Relaxed point defects in TeAs2Mg4 (Fd-3m)

Each is one defect in a periodic cell, named by the atoms that it adds and removes. Nearby atoms may have rearranged, and its site needn't be the most stable one. Unless it was free, the lattice is the bulk crystal's, which may come from another functional.

Si in place of one As atom (As15Mg32SiTe8, charge +3), loosely relaxed in r2SCAN+rVV10:
56
Lattice="0 0 11.3451 0 -11.3451 0 11.3451 0 0" pbc="T T T"
Mg 6.007 -8.873 0.09
As 0.062 -5.705 0.109
As 2.841 -2.802 0.072
Mg 8.395 -11.173 0.172
Mg 2.665 -5.376 0.22
Mg 0.225 -3.054 0.238
Te 7.13 -4.265 1.398
Te 1.545 -9.873 1.472
Mg 6.007 -11.255 2.473
Mg 8.348 -8.791 2.554
Mg 0.216 -5.367 2.648
As 5.706 -8.662 2.683
Mg 2.648 -2.899 2.673
Mg 5.682 -6.13 2.84
As 8.598 -0.016 2.795
As 0.04 -2.812 2.885
Mg 8.76 -2.613 3.021
Mg 11.201 -0.177 3.022
Mg 3.147 -8.233 3.112
As 3.072 -5.513 3.206
Te 10.035 -7.068 4.277
Te 4.288 -1.283 4.255
Mg 5.682 -8.506 5.215
Si 4.557 -5.994 5.354
Mg 10.994 -2.473 5.435
Mg 8.735 -0.172 5.386
As 0.062 -11.236 5.641
Mg 1.94 -5.757 5.59
As 8.332 -2.839 5.619
As 3.071 -8.141 5.831
Mg 5.704 -3.046 5.885
Mg 2.666 -11.123 5.97
Mg 0.215 -8.698 5.978
Mg 8.858 -5.298 6.047
Te 7.13 -9.947 7.077
Te 0.98 -3.987 7.358
Mg 0.225 -11.107 8.291
Mg 5.702 -5.461 8.295
Mg 8.17 -3.063 8.283
Mg 2.648 -8.673 8.446
As 5.532 -2.905 8.44
As 2.841 -11.273 8.544
As 0.04 -8.46 8.532
As 8.331 -5.727 8.506
Mg 8.759 -8.325 8.732
Mg 5.44 -0.273 8.651
Mg 2.967 -2.534 8.812
Mg 10.993 -5.911 8.873
Te 9.938 -1.482 9.863
Te 4.287 -7.091 10.062
Mg 5.44 -2.695 11.072
Mg 11.201 -8.323 11.167
Mg 8.735 -5.959 11.173
Mg 3.183 -0.177 11.169
As 5.804 -0.118 11.228
As 8.598 -8.551 11.329

Si in place of one As atom (As15Mg32SiTe8, charge +2, atomic moments summing to 0.4 μB), relaxed in r2SCAN+rVV10:
56
Lattice="0 0 11.3451 0 -11.3451 0 11.3451 0 0" pbc="T T T"
As 2.805 -2.795 0.022
Mg 8.281 -11.164 0.178
Mg 5.933 -8.761 0.196
Mg 2.635 -5.379 0.222
Mg 0.197 -3.042 0.206
Te 7.116 -4.247 1.338
Te 1.461 -9.867 1.477
Mg 5.934 -11.143 2.58
Mg 8.331 -8.782 2.558
Mg 0.245 -5.412 2.616
Mg 2.604 -2.983 2.613
As 5.723 -8.538 2.801
As 11.343 -2.834 2.83
As 8.537 -0.025 2.792
Mg 5.594 -5.966 2.911
As 2.95 -5.594 2.919
Mg 8.737 -2.616 2.98
Mg 11.144 -0.209 3.04
Mg 3.126 -8.246 3.095
Te 10.035 -7.166 4.177
Te 4.225 -1.34 4.243
Mg 5.594 -8.427 5.374
Mg 11.094 -2.619 5.409
Mg 8.705 -0.225 5.376
Mg 2.838 -5.813 5.529
As 8.39 -2.922 5.59
As 2.949 -8.423 5.747
Si 5.668 -5.669 5.665
As 11.342 0 5.67
Mg 8.499 -5.533 5.809
Mg 0.245 -8.726 5.931
Mg 2.635 -11.119 5.963
Mg 5.746 -2.914 5.962
Te 7.117 -10.001 7.093
Te 1.301 -4.182 7.162
Mg 8.215 -3.099 8.242
Mg 0.199 -11.135 8.301
Mg 2.604 -8.728 8.357
As 8.392 -5.751 8.419
Mg 5.748 -5.379 8.423
As 2.806 -11.319 8.546
As 11.343 -8.511 8.509
As 5.618 -2.806 8.535
Mg 8.738 -8.361 8.724
Mg 11.094 -5.933 8.724
Mg 3.009 -2.563 8.778
Mg 5.409 -0.201 8.758
Te 9.878 -1.477 9.863
Te 4.225 -7.095 9.998
Mg 11.143 -8.303 11.133
Mg 8.705 -5.966 11.115
Mg 5.407 -2.584 11.14
Mg 3.061 -0.181 11.161
As 8.535 -8.55 11.315
As 11.343 -5.673 11.342
As 5.671 -0.001 11.341

Si in place of one As atom (As31Mg64SiTe16, charge -1), relaxed in r2SCAN+rVV10:
112
Lattice="11.3451 -11.3451 0 11.3451 0 11.3451 0 -11.3451 11.3451" pbc="T T T"
Mg 8.278 -8.739 2.606
Mg 2.605 -3.066 2.606
As 5.672 -8.506 2.837
As 2.84 -5.674 2.837
Mg 11.113 -11.577 3.064
Mg 5.446 -5.899 3.059
Te 9.924 -7.092 4.251
Te 4.25 -1.419 4.25
Mg 11.108 -13.954 5.448
Mg 8.735 -11.583 5.448
Mg 5.449 -8.283 5.443
Mg 3.062 -5.897 5.443
As 8.521 -14.17 5.68
As 11.344 -11.346 5.67
As 2.84 -8.506 5.668
As 14.167 -8.521 5.658
As 5.672 -5.672 5.67
As 8.505 -2.839 5.672
Mg 13.952 -11.107 5.892
Mg 11.58 -8.737 5.893
Mg 8.282 -5.447 5.897
Mg 5.895 -3.061 5.897
Te 12.766 -15.598 7.09
Te 7.093 -9.926 7.091
Mg 8.275 -14.417 8.273
Mg 11.576 -11.113 8.277
Mg 2.607 -8.74 8.278
Mg 13.962 -8.726 8.261
Mg 5.897 -5.445 8.28
Mg 8.281 -3.061 8.283
As 8.526 -17.007 8.521
As 5.685 -14.166 8.522
As 14.184 -11.343 8.506
As 11.345 -8.506 8.506
As 8.504 -5.67 8.503
As 5.673 -2.838 8.503
Mg 11.11 -17.242 8.735
Mg 14.411 -13.95 8.733
Mg 5.45 -11.584 8.734
Mg 16.793 -11.573 8.731
Mg 8.738 -8.278 8.734
Mg 11.115 -5.897 8.732
Te 9.927 -12.76 9.928
Te 4.251 -7.093 9.924
Te 15.592 -7.097 9.945
Te 9.929 -1.415 9.929
Mg 11.116 -19.625 11.112
Mg 8.737 -17.239 11.105
Mg 5.452 -13.955 11.105
Mg 16.796 -13.955 11.113
Mg 3.065 -11.576 11.11
Mg 14.408 -11.571 11.112
Mg 11.117 -8.281 11.112
Mg 8.734 -5.893 11.113
As 11.345 -17.018 11.343
As 14.184 -14.179 11.342
As 5.672 -11.346 11.342
As 17.017 -11.344 11.342
As 8.509 -8.505 11.343
As 19.851 -8.51 11.342
As 11.344 -5.673 11.342
As 14.18 -2.84 11.342
Mg 13.953 -16.795 11.58
Mg 11.574 -14.41 11.573
Mg 8.279 -11.114 11.575
Mg 19.626 -11.118 11.573
Mg 5.892 -8.737 11.579
Mg 17.239 -8.734 11.572
Mg 13.955 -5.452 11.572
Mg 11.572 -3.064 11.573
Te 18.443 -15.593 12.741
Te 12.762 -21.276 12.758
Te 7.094 -15.597 12.762
Te 12.76 -9.93 12.758
Mg 11.581 -16.793 13.951
Mg 13.961 -14.425 13.961
Mg 5.894 -11.108 13.95
Mg 17.241 -11.116 13.953
Mg 8.259 -8.725 13.962
Mg 11.574 -5.448 13.953
As 14.165 -17.026 14.164
As 11.344 -14.179 14.181
As 8.508 -11.343 14.183
As 19.85 -11.346 14.179
As 5.658 -8.525 14.162
As 11.344 -2.839 14.179
Mg 14.414 -19.617 14.411
Mg 20.072 -13.963 14.423
Mg 8.738 -13.95 14.407
Mg 11.114 -11.573 14.407
Mg 14.408 -8.283 14.403
Mg 16.801 -17.233 14.472
Te 15.591 -12.743 15.59
Te 9.947 -7.099 15.589
Mg 16.805 -19.562 16.797
Mg 14.475 -17.228 16.799
Mg 11.117 -13.956 16.79
Mg 8.733 -11.572 16.792
Si 17.018 -17.02 17.016
As 11.344 -11.345 17.015
Mg 19.561 -16.808 17.231
Mg 17.228 -14.476 17.231
Mg 13.955 -11.118 17.238
Mg 11.572 -8.734 17.24
Te 18.444 -21.291 18.439
Te 12.742 -15.592 18.44
Mg 17.235 -16.803 19.559
Mg 11.574 -11.116 19.624
As 14.18 -11.347 19.847
As 11.345 -8.511 19.849
Mg 20.073 -19.608 20.068
Mg 14.429 -13.965 20.068

Si in place of one As atom (As31Mg64SiTe16, charge +1, atomic moments summing to 0.8 μB), relaxed in r2SCAN+rVV10:
112
Lattice="11.3451 -11.3451 0 11.3451 0 11.3451 0 -11.3451 11.3451" pbc="T T T"
Mg 8.281 -8.721 2.598
Mg 2.619 -3.062 2.605
As 8.522 -11.324 2.824
As 5.676 -8.502 2.84
As 2.84 -5.667 2.841
As 0.017 -2.824 2.828
Mg 11.13 -11.56 3.057
Mg 5.445 -5.897 3.063
Te 9.931 -7.088 4.25
Te 4.259 -1.414 4.253
Mg 11.163 -13.937 5.432
Mg 8.753 -11.523 5.428
Mg 5.445 -8.279 5.446
Mg 3.064 -5.895 5.446
As 8.565 -14.121 5.683
As 11.344 -11.345 5.671
As 14.124 -8.569 5.66
As 2.837 -8.503 5.677
As 5.672 -5.672 5.671
As 8.506 -2.842 5.665
Mg 13.935 -11.167 5.915
Mg 11.525 -8.753 5.91
Mg 8.279 -5.449 5.896
Mg 5.898 -3.066 5.897
Te 12.758 -15.601 7.093
Te 7.085 -9.931 7.089
Mg 8.272 -14.424 8.278
Mg 11.558 -11.13 8.285
Mg 13.924 -8.769 8.285
Mg 2.605 -8.729 8.285
Mg 5.898 -5.447 8.28
Mg 8.277 -3.068 8.278
As 14.166 -11.366 8.519
As 2.826 -11.339 8.512
As 11.327 -8.52 8.514
As 8.503 -5.678 8.501
As 5.667 -2.842 8.503
Mg 11.12 -17.26 8.716
Mg 14.407 -13.968 8.744
Mg 5.42 -11.558 8.719
Mg 16.777 -11.586 8.741
Mg 8.724 -8.282 8.737
Mg 11.106 -5.908 8.74
Te 9.915 -12.782 9.924
Te 4.254 -7.088 9.942
Te 9.924 -1.419 9.922
Te 15.546 -7.14 9.968
Mg 11.113 -19.634 11.113
Mg 8.719 -17.254 11.108
Mg 5.432 -13.969 11.119
Mg 16.794 -13.945 11.104
Mg 3.05 -11.57 11.119
Mg 14.408 -11.57 11.126
Mg 11.123 -8.281 11.122
Mg 8.745 -5.899 11.101
As 11.344 -17.017 11.344
As 5.671 -11.345 11.344
As 17.017 -11.345 11.343
As 11.344 -5.672 11.344
As 14.187 -14.185 11.358
As 8.507 -8.507 11.351
Mg 13.969 -16.781 11.579
Mg 11.575 -14.401 11.575
Mg 8.292 -11.12 11.568
Mg 19.625 -11.12 11.562
Mg 5.912 -8.721 11.568
Mg 17.239 -8.745 11.584
Mg 13.943 -5.446 11.586
Mg 11.566 -3.064 11.566
Te 7.09 -15.602 12.746
Te 18.488 -15.55 12.72
Te 12.774 -21.253 12.763
Te 12.764 -9.925 12.765
Mg 17.256 -11.103 13.946
Mg 11.582 -5.436 13.948
Mg 11.568 -16.774 13.971
Mg 13.953 -14.38 13.964
Mg 5.922 -11.132 13.969
Mg 8.317 -8.746 13.956
As 17.049 -19.819 14.233
As 14.225 -16.985 14.244
As 11.348 -14.179 14.182
As 8.516 -11.35 14.175
Mg 16.851 -17.19 14.313
Mg 14.416 -19.61 14.41
Mg 8.738 -13.961 14.403
Mg 20.11 -13.92 14.403
Mg 11.126 -11.57 14.41
Mg 14.411 -8.276 14.41
Te 15.605 -12.736 15.592
Te 9.944 -7.084 15.589
Mg 16.696 -19.752 16.847
Mg 11.111 -13.954 16.791
Mg 8.737 -11.584 16.783
Mg 14.327 -17.336 16.876
Si 17.016 -17.017 17.016
As 11.344 -11.344 17.016
Mg 19.705 -16.698 17.156
Mg 17.338 -14.282 17.185
Mg 13.95 -11.106 17.249
Mg 11.577 -8.735 17.242
Te 18.428 -21.298 18.441
Te 12.745 -15.604 18.444
Mg 11.562 -11.12 19.622
Mg 17.181 -16.845 19.719
As 19.808 -17.05 19.789
As 16.984 -14.216 19.799
As 11.34 -8.511 19.85
Mg 20.08 -19.654 20.069
Mg 14.371 -13.944 20.077
As 19.847 -19.85 22.675
As 14.182 -14.182 22.682

Si in place of one As atom (As31Mg64SiTe16, atomic moments summing to 0.4 μB), relaxed in r2SCAN+rVV10:
112
Lattice="11.3451 -11.3451 0 11.3451 0 11.3451 0 -11.3451 11.3451" pbc="T T T"
As 2.835 -2.826 0.006
Mg 8.289 -8.729 2.615
Mg 2.612 -3.056 2.617
As 8.517 -11.335 2.835
As 5.681 -8.499 2.845
As 2.845 -5.663 2.845
As 0.007 -2.831 2.838
Mg 11.126 -11.566 3.067
Mg 5.449 -5.896 3.065
Te 9.941 -7.088 4.259
Te 4.255 -1.409 4.261
Mg 11.112 -13.948 5.446
Mg 8.742 -11.575 5.444
Mg 5.45 -8.282 5.45
Mg 3.063 -5.894 5.45
As 11.349 -11.342 5.675
As 2.843 -8.501 5.684
As 5.675 -5.671 5.675
As 8.506 -2.842 5.664
Mg 13.955 -11.11 5.906
Mg 11.585 -8.736 5.904
Mg 8.286 -5.449 5.897
Mg 5.898 -3.06 5.898
Te 12.756 -15.599 7.089
Te 7.093 -9.935 7.087
Mg 8.258 -14.428 8.256
Mg 11.57 -11.12 8.283
Mg 2.61 -8.729 8.292
Mg 13.949 -8.745 8.289
Mg 5.9 -5.446 8.284
Mg 8.28 -3.067 8.278
As 11.348 -19.852 8.514
As 14.179 -11.351 8.514
As 2.832 -11.336 8.519
As 11.342 -8.511 8.512
As 8.504 -5.68 8.503
As 5.668 -2.843 8.504
Mg 11.107 -17.25 8.726
Mg 14.406 -13.957 8.735
Mg 5.436 -11.577 8.727
Mg 16.786 -11.585 8.743
Mg 8.736 -8.287 8.731
Mg 11.107 -5.906 8.743
Te 9.915 -12.778 9.911
Te 4.257 -7.084 9.94
Te 9.923 -1.419 9.929
Te 15.568 -7.119 9.979
Mg 11.128 -19.63 11.123
Mg 8.727 -17.248 11.108
Mg 5.441 -13.962 11.111
Mg 16.789 -13.947 11.106
Mg 3.061 -11.561 11.127
Mg 14.411 -11.566 11.122
Mg 11.125 -8.282 11.12
Mg 8.745 -5.907 11.104
As 8.517 -19.852 11.348
As 11.349 -17.016 11.349
As 14.18 -14.179 11.348
As 5.676 -11.346 11.345
As 17.02 -11.343 11.348
As 8.512 -8.516 11.342
As 11.347 -5.672 11.347
Mg 13.971 -16.783 11.59
Mg 11.569 -14.401 11.573
Mg 8.289 -11.127 11.568
Mg 19.63 -11.12 11.573
Mg 5.906 -8.73 11.578
Mg 17.253 -8.74 11.589
Mg 13.949 -5.436 11.588
Mg 11.567 -3.061 11.574
Te 18.475 -15.567 12.716
Te 12.783 -21.253 12.785
Te 7.09 -15.604 12.753
Te 12.769 -9.924 12.765
Mg 11.588 -5.437 13.95
Mg 11.591 -16.78 13.972
Mg 13.955 -14.384 13.958
Mg 5.91 -11.115 13.963
Mg 17.255 -11.102 13.953
Mg 8.298 -8.745 13.95
As 17.039 -19.837 14.203
As 14.227 -16.987 14.225
As 11.346 -14.178 14.181
As 8.515 -11.352 14.176
Mg 14.435 -19.6 14.441
Mg 16.867 -17.205 14.369
Mg 8.738 -13.959 14.401
Mg 20.092 -13.941 14.407
Mg 11.124 -11.568 14.411
Mg 14.414 -8.276 14.415
Te 15.582 -12.71 15.582
Te 9.978 -7.114 15.571
Mg 11.111 -13.948 16.788
Mg 8.743 -11.582 16.785
Mg 16.832 -19.635 16.854
Mg 14.407 -17.216 16.878
As 14.195 -19.847 17.033
Si 17.029 -17.021 17.017
As 19.848 -14.182 17.008
As 11.347 -11.344 17.02
Mg 19.648 -16.814 17.165
Mg 17.21 -14.406 17.182
Mg 13.951 -11.106 17.255
Mg 11.584 -8.74 17.252
Te 18.459 -21.323 18.46
Te 12.72 -15.577 18.465
Mg 11.568 -11.117 19.628
Mg 17.175 -16.831 19.665
As 19.817 -17.041 19.817
As 16.997 -14.199 19.832
Mg 20.085 -19.644 20.082
Mg 14.392 -13.943 20.088
